Relaxed surfaces of Be2Ga2O5 (Ima2)

Miller indices refer to the conventional cell with roughly a = 12.8 Å, b = 4.7 Å, c = 5.3 Å. A slab's termination, or an adsorbate's site, needn't be the most stable one. Unless it was free, the lattice is the bulk crystal's, which may come from another functional.

A (100) slab (8 Be, 8 Ga and 20 O atoms), relaxed in PBEsol with the first 14 atoms held:
36
Lattice="4.6623 0 0 0 5.257 0 0 0 26.6912" pbc="T T F"
Be 1.997 0.078 11.707
O 3.581 0.11 11.665
Be 0.334 2.707 11.707
O 3.413 2.738 11.665
O 1.175 1.456 12.435
O 1.156 4.085 12.435
Ga 0 0.144 13.346
Ga 2.331 2.773 13.346
O 3.487 1.456 14.256
O 3.507 4.085 14.256
O 1.082 0.11 15.026
Be 2.665 0.078 14.984
O 1.25 2.738 15.026
Be 4.328 2.707 14.984
O 0.289 3.086 6.889
Be 4.557 4.275 7.648
O 0.883 0.193 7.818
Ga 0.101 1.812 8.045
O 3.084 1.487 8.74
Be 2.188 0.156 8.804
O 3.351 4.215 8.859
Ga 2.567 2.677 10.027
O 0.721 2.87 10.038
O 1.499 0.21 10.219
Ga 4.525 4.713 10.28
Ga 2.194 2.085 16.411
O 3.831 2.839 16.472
Ga 0.236 0.049 16.665
O 3.052 0.242 16.653
O 1.02 1.587 17.832
Be 4.52 2.784 17.888
O 0.753 4.116 17.951
Ga 2.432 4.441 18.646
O 3.214 2.822 18.873
Be 2.226 1.647 19.043
O 2.621 0.457 19.802

A (100) slab (8 Be, 8 Ga and 20 O atoms), relaxed in PBEsol with the first 16 atoms held:
36
Lattice="4.6623 0 0 0 5.257 0 0 0 25.1836" pbc="T T F"
Be 1.997 0.078 10.288
O 3.581 0.11 10.33
Be 0.334 2.707 10.288
O 3.413 2.738 10.33
O 1.556 0.373 11.838
Ga 2.517 2.177 11.838
O 0.775 3.002 11.838
Ga 4.476 4.805 11.838
O 3.581 0.11 13.346
O 3.413 2.738 13.346
Be 1.997 0.078 13.388
Be 0.334 2.707 13.388
O 1.175 1.456 14.115
O 1.156 4.085 14.115
Ga 0 0.144 15.026
Ga 2.331 2.773 15.026
O 1.182 0.139 7.074
O 1.149 2.768 7.074
Be 2.665 0.133 7.228
Be 4.328 2.762 7.228
O 3.499 1.445 7.69
O 3.494 4.074 7.69
Ga 0.077 0.138 8.6
Ga 2.255 2.767 8.6
O 1.182 1.456 9.611
O 1.149 4.085 9.611
O 3.469 1.453 16.011
O 3.525 4.082 16.011
O 1.038 0.141 16.71
Be 4.397 2.623 16.713
O 1.293 2.77 16.71
Be 2.597 5.251 16.713
Ga 2.357 2.055 18.061
Ga 4.637 4.684 18.061
O 2.967 0.266 18.317
O 4.027 2.895 18.317

A (301) slab (16 Be, 16 Ga and 40 O atoms), relaxed in PBEsol with the first 27 atoms held:
72
Lattice="4.6623 0 0 2.3311 10.1405 0 0 0 26.8985" pbc="T T F"
Be 4.996 7.223 11.033
O 3.413 7.274 11.02
Ga 4.476 9.829 11.147
O 3.887 0.33 11.665
Be 2.665 3.119 11.928
O 1.082 3.117 11.98
O 3.487 4.648 12.228
Ga 2.331 6.244 12.348
O 5.818 7.837 12.465
O 3.581 9.318 12.672
Be 6.659 9.267 12.685
Ga 4.848 1.733 12.8
O 3.106 2.374 13.318
O 1.25 5.161 13.633
Be 4.328 5.163 13.58
O 3.507 6.692 13.881
Ga 4.662 8.288 14
O 5.838 9.881 14.117
O 1.082 1.221 14.325
Be 2.665 1.171 14.338
Ga 2.145 3.777 14.452
O 3.887 4.418 14.971
Be 2.665 7.207 15.233
O 5.744 7.205 15.285
O 3.487 8.736 15.533
Ga 4.662 0.192 15.653
O 3.487 1.784 15.77
O 2.607 6.468 6.112
Be 6.1 7.078 6.846
Ga 3.471 5.4 7.246
O 5.973 8.687 7.298
O 0.946 1.683 7.506
O 3.391 3.45 7.608
Ga 0.138 0.025 7.69
O 5.164 6.047 7.684
Be 4.806 2.988 7.877
O 3.562 8.996 8.588
Be 5.108 9.062 8.589
O 3.458 0.618 8.919
Ga 2.304 2.258 8.89
Be 1.253 5.386 8.939
O 2.724 5.883 8.893
O 0.965 3.739 9.045
Ga 2.634 7.634 9.437
O 5.554 8.367 9.97
O 1.232 1.048 10.249
Be 4.3 1.104 10.284
O 3.463 2.666 10.523
O 5.605 5.781 10.671
Ga 4.722 4.136 10.801
Be 4.263 3.217 15.995
O 1.207 3.341 16.027
Ga 4.896 5.876 16.137
O 3.188 6.35 16.512
Be 4.302 9.223 16.826
O 5.869 9.354 17
O 1.247 0.577 17.11
Ga 2.196 2.21 17.378
O 3.402 3.806 17.432
Be 2.725 5.455 17.692
O 5.802 5.562 17.774
O 3.777 8.331 18.143
Ga 2.095 8.873 18.515
Ga 4.712 4.327 18.688
O 3.127 1.299 18.922
O 0.848 2.724 18.948
Be 4.449 7.163 18.997
O 3.651 5.808 19.14
Be 4.646 1.444 19.181
Ga 4.541 9.888 19.318
O 5.508 8.217 19.735
O 0.49 0.076 19.776

A (411) slab (20 Be, 20 Ga and 50 O atoms), relaxed in PBEsol with the first 30 atoms held:
90
Lattice="7.0266 0 0 2.6737 9.4507 0 0 0 24.9502" pbc="T T F"
O 6.916 4.899 10.542
O 4.313 3.711 10.585
O 8.476 7.426 10.699
O 3.893 8.553 10.712
O 2.76 1.108 10.921
O 5.245 0.252 11.703
O 6.391 2.517 11.676
O 1.869 3.623 11.708
O 5.971 7.358 11.804
O 3.403 6.128 11.886
Ga 2.879 9.35 12.026
Be 2.247 2.055 12.155
Be 8.854 6.84 12.221
Ga 6.146 9.145 12.213
Ga 3.621 4.23 12.386
Ga 7.134 4.23 12.386
Be 5.317 1.686 12.493
Be 4.897 6.471 12.558
O 1.219 1.136 12.938
O 3.823 2.324 12.895
O 5.383 4.851 13.052
O 7.826 5.978 13.065
O 2.34 7.984 13.274
O 5.971 9.392 14.029
O 5.803 1.048 14.061
O 4.825 7.128 14.056
O 7.336 3.553 14.239
O 2.878 4.784 14.157
Ga 6.812 6.775 14.379
Be 8.854 8.93 14.508
O 1.924 3.54 6.729
O 3.994 5.681 6.695
Be 4.042 7.22 6.73
Be 8.225 7.626 6.935
O 5.474 7.676 6.899
O 7.781 9.091 6.911
O 2.749 7.871 7.126
O 6.758 1.972 7.247
O 7.694 6.195 7.212
Ga 2.33 5.121 7.39
Ga 5.792 5.829 7.474
Be 1.038 2.764 7.592
Ga 6.913 0.186 7.677
Be 5.401 2.628 7.694
Ga 6.16 9.314 7.692
O 4.132 1.855 8.176
O 5.731 4.044 8.266
O 1.796 0.384 8.353
O 1.33 2.94 9.258
O 2.393 5.318 9.286
O 5.087 6.199 9.373
O 6.313 0.486 9.453
O 6.52 8.659 9.537
Ga 3.296 2.48 9.664
Be 5.369 4.575 9.741
Be 4.919 9.378 9.844
Ga 6.877 2.112 10.016
Ga 3.331 6.751 10.117
Be 1.424 4.356 10.151
Ga 6.716 6.806 10.238
Be 7.965 9.02 10.245
Be 5.77 4.25 14.592
Ga 0.558 1.664 14.801
Ga 3.971 1.679 14.83
Ga 3.18 6.489 14.767
Be 4.927 8.535 14.919
Be 1.873 3.879 15.013
O 2.26 2.337 15.247
O 7.938 7.921 15.252
O 3.428 9.187 15.272
O 4.755 3.366 15.441
O 6.254 5.444 15.527
O 5.469 7.814 16.381
O 1.622 4.592 16.511
O 3.03 6.76 16.6
O 4.289 0.915 16.671
O 6.849 2.16 16.669
Ga 6.941 3.97 16.879
Be 5.958 6.255 16.936
Be 8.693 6.079 17.02
Ga 7.227 8.431 16.983
Ga 4.079 3.796 17.139
Be 5.829 1.112 17.15
Ga 3.613 8.668 17.17
O 7.393 6.657 17.599
Be 2.963 1.357 17.704
O 8.874 9.165 17.66
O 5.5 4.839 17.751
O 2.042 0.249 18.109
O 3.211 2.767 18.228

A (101) slab (12 Be, 12 Ga and 30 O atoms), relaxed in PBEsol with the first 23 atoms held:
54
Lattice="4.6623 0 0 2.3311 6.8962 0 0 0 28.7182" pbc="T T F"
O 5.437 6.095 11.697
O 3.487 1.717 11.83
O 3.413 4.601 12.028
Be 4.996 4.55 12.015
Ga 2.331 3.061 12.7
O 1.25 1.494 13.309
Be 4.328 1.521 13.264
Ga 4.476 6.783 13.365
O 5.818 4.402 13.566
O 3.887 0.201 14.127
O 3.507 2.719 14.26
Be 1.997 5.552 14.445
O 3.581 5.603 14.458
Ga 4.662 4.062 15.13
O 1.082 2.496 15.739
Be 2.665 2.523 15.694
Ga 4.848 0.888 15.795
O 5.838 5.404 15.996
O 3.106 1.203 16.557
O 3.487 3.721 16.69
O 3.413 6.605 16.888
Be 4.996 6.554 16.875
Ga 2.331 5.064 17.56
O 3.562 0.263 7.035
Ga 2.286 1.036 8.006
O 3.524 6.37 8.185
Be 6.617 6.576 8.263
O 1.286 2.401 8.689
Ga 4.438 4.949 8.75
O 6.221 5.107 9.129
O 3.592 3.523 9.408
O 3.524 0.704 9.521
Be 2.009 3.56 9.506
Ga 4.713 2.052 10.23
O 1.121 0.468 10.795
Be 2.704 0.566 10.901
Ga 2.49 5.829 11.024
O 1.169 3.436 11.078
O 1.266 3.508 18.231
Be 4.341 3.469 18.243
Ga 2.101 1.859 18.309
O 5.795 6.346 18.355
O 3.812 2.16 18.891
O 3.511 4.746 19.218
O 1.218 0.67 19.398
Be 4.318 0.797 19.5
Ga 4.773 6.058 19.902
Be 2.618 4.168 20.411
O 3.439 0.466 20.827
O 5.822 4.592 20.803
O 3.284 3.149 21.409
Be 2.669 1.636 21.514
Ga 5.079 3.08 21.508
O 1.279 1.706 22.131

A (211) slab (16 Be, 16 Ga and 40 O atoms), relaxed in PBEsol with the first 29 atoms held:
72
Lattice="7.0266 0 0 -0.4198 7.2674 0 0 0 25.7318" pbc="T T F"
Be 5.317 0.455 10.555
O 2.76 2.119 10.742
O 1.869 4.753 10.673
O 6.391 3.696 11.001
Ga 0.108 5.547 11.118
Ga 3.621 5.547 11.118
O 1.219 0.153 11.194
O 5.383 6.35 11.547
Be 2.247 3.414 11.604
O 5.245 1.562 11.76
Be 5.317 3.174 12.043
Ga 0.205 1.333 12.179
O 3.823 3.909 12.216
Ga 3.472 1.199 12.423
O 1.219 2.798 12.642
O 2.878 6.644 12.614
O 0.31 5.506 13.09
Be 5.76 6.288 13.177
Be 1.804 6.048 13.615
O 5.803 3.079 13.733
O 6.693 0.445 13.802
O 3.297 2.022 14.061
Ga 0.528 3.873 14.178
Ga 4.041 3.873 14.178
O 4.733 5.746 14.254
O 2.289 4.676 14.607
Be 6.18 1.74 14.664
O 1.731 7.156 14.82
Be 2.223 1.5 15.103
O 6.933 1.435 7.008
Be 5.556 2.164 7.304
Be 1.212 1.906 7.691
O 2.27 5.631 7.691
O 5.017 6.34 7.708
O 4.089 1.696 7.761
O 5.827 3.579 7.832
Ga 3.301 7.034 8.075
Ga 6.588 7.208 8.244
Be 5.304 4.955 8.428
O 1.459 3.251 8.502
O 1.783 0.732 8.567
Be 1.414 4.939 8.702
Ga 3.348 2.943 9.029
O -0.079 5.524 9.127
Ga 6.689 2.989 9.374
O 4.228 4.467 9.531
O 6.309 1.155 9.572
O 3.42 7.204 10.042
Be 2.265 0.679 10.116
Ga 3.706 6.945 15.21
O 0.745 2.217 15.256
Ga -0.121 6.893 15.435
O 5.292 0.985 15.735
O -0.181 5.07 15.826
O 4.205 3.814 16.198
Be 2.743 4.626 16.194
Be 5.659 4.367 16.812
O 3.151 6.073 16.772
O 2.645 1.445 16.954
Ga 0.882 2.261 17.172
O 0.31 0.235 17.268
O 1.704 4.079 17.397
O 6.251 2.992 17.502
Ga 4.448 2.29 17.605
Be 3.218 0.033 17.823
Ga 0.522 5.578 17.839
Be 5.443 7.059 17.876
O 5.68 5.509 18.048
O 4.637 0.562 18.35
Ga 3.112 4.823 18.622
O 1.948 6.258 18.904
O 3.885 3.338 19.074

A (501) slab (20 Be, 20 Ga and 50 O atoms), relaxed in PBEsol with the first 33 atoms held:
90
Lattice="4.6623 0 0 2.3311 14.6074 0 0 0 25.3183" pbc="T T F"
O 3.507 10.75 10.545
Ga 2.331 9.172 10.791
O 5.838 7.59 11.036
Ga 2.517 2.514 11.105
Be 1.997 6.033 11.089
O 3.581 6.042 11.141
O 0.775 3.256 11.465
Be 4.328 14.557 11.583
O 5.912 14.604 11.559
O 3.487 13.114 11.692
Ga 4.662 11.537 11.939
Be 4.996 8.397 12.237
O 5.818 9.955 12.183
Ga 4.476 4.879 12.252
O 3.413 8.407 12.288
O 1.556 5.621 12.612
Be 4.996 2.315 12.73
O 3.413 2.361 12.706
O 1.175 0.872 12.839
Ga 2.331 13.901 13.086
O 5.838 12.32 13.33
Ga 2.517 7.244 13.399
Be 1.997 10.762 13.384
O 3.581 10.772 13.435
O 5.437 7.986 13.759
Be 1.997 4.68 13.878
O 3.581 4.726 13.854
O 1.156 3.237 13.987
Ga 2.331 1.659 14.233
O 3.487 0.077 14.478
Ga 4.476 9.609 14.547
Be 4.996 13.127 14.531
O 3.413 13.137 14.582
O 2.2 8.015 6.825
O 3.848 3.655 7.125
O 1.483 5.331 7.11
Be 2.409 6.603 7.218
Be 4.669 5.016 7.265
O 5.879 13.164 7.319
O 0.993 0.595 7.518
Ga 4.556 2.079 7.698
Be 2.544 13.772 7.673
Ga 2.641 9.328 7.904
O 4.008 10.633 7.978
O 3.699 5.993 8.092
Ga 2.475 4.348 8.429
Ga 4.914 12.248 8.51
Be 1.925 1.149 8.778
O 3.488 1.08 8.85
O 1.261 2.867 8.788
O 3.202 13.14 9.034
O 6.05 9.72 9.228
Be 4.5 9.878 9.325
O 3.687 8.454 9.412
Ga 4.538 6.804 9.713
O 3.477 3.622 9.931
O 1.178 5.276 9.854
Be 5.075 3.723 9.968
Ga 6.814 14.543 10.017
O 5.771 12.262 10.222
O 1.496 0.87 10.313
Be 2.694 12.121 10.268
O 6.158 10.324 14.882
Be 4.992 7.055 15
O 3.432 7.458 15.007
O 1.234 5.678 15.101
O 3.558 2.415 15.522
Ga 4.634 4.06 15.468
Be 4.296 0.895 15.727
O 1.2 0.871 15.753
Ga 2.659 12.032 15.823
O 5.582 12.609 16.043
Be 1.89 9.562 16.221
O 3.47 9.969 16.227
O 5.813 8.078 16.294
Ga 2.297 6.484 16.632
O 3.669 5.252 16.659
Ga 4.433 14.274 16.782
O 0.629 3.278 17.122
Be 4.916 11.671 17.136
O 3.646 0.555 17.263
O 3.629 12.605 17.385
Ga 3.641 2.472 17.54
Ga 4.519 8.862 17.47
O 5.669 10.339 17.525
Be 4.458 6.01 17.766
O 1.26 5.689 18.024
O 3.642 7.397 17.988
Be 1.568 4.112 18.063
O 2.7 3.355 18.726
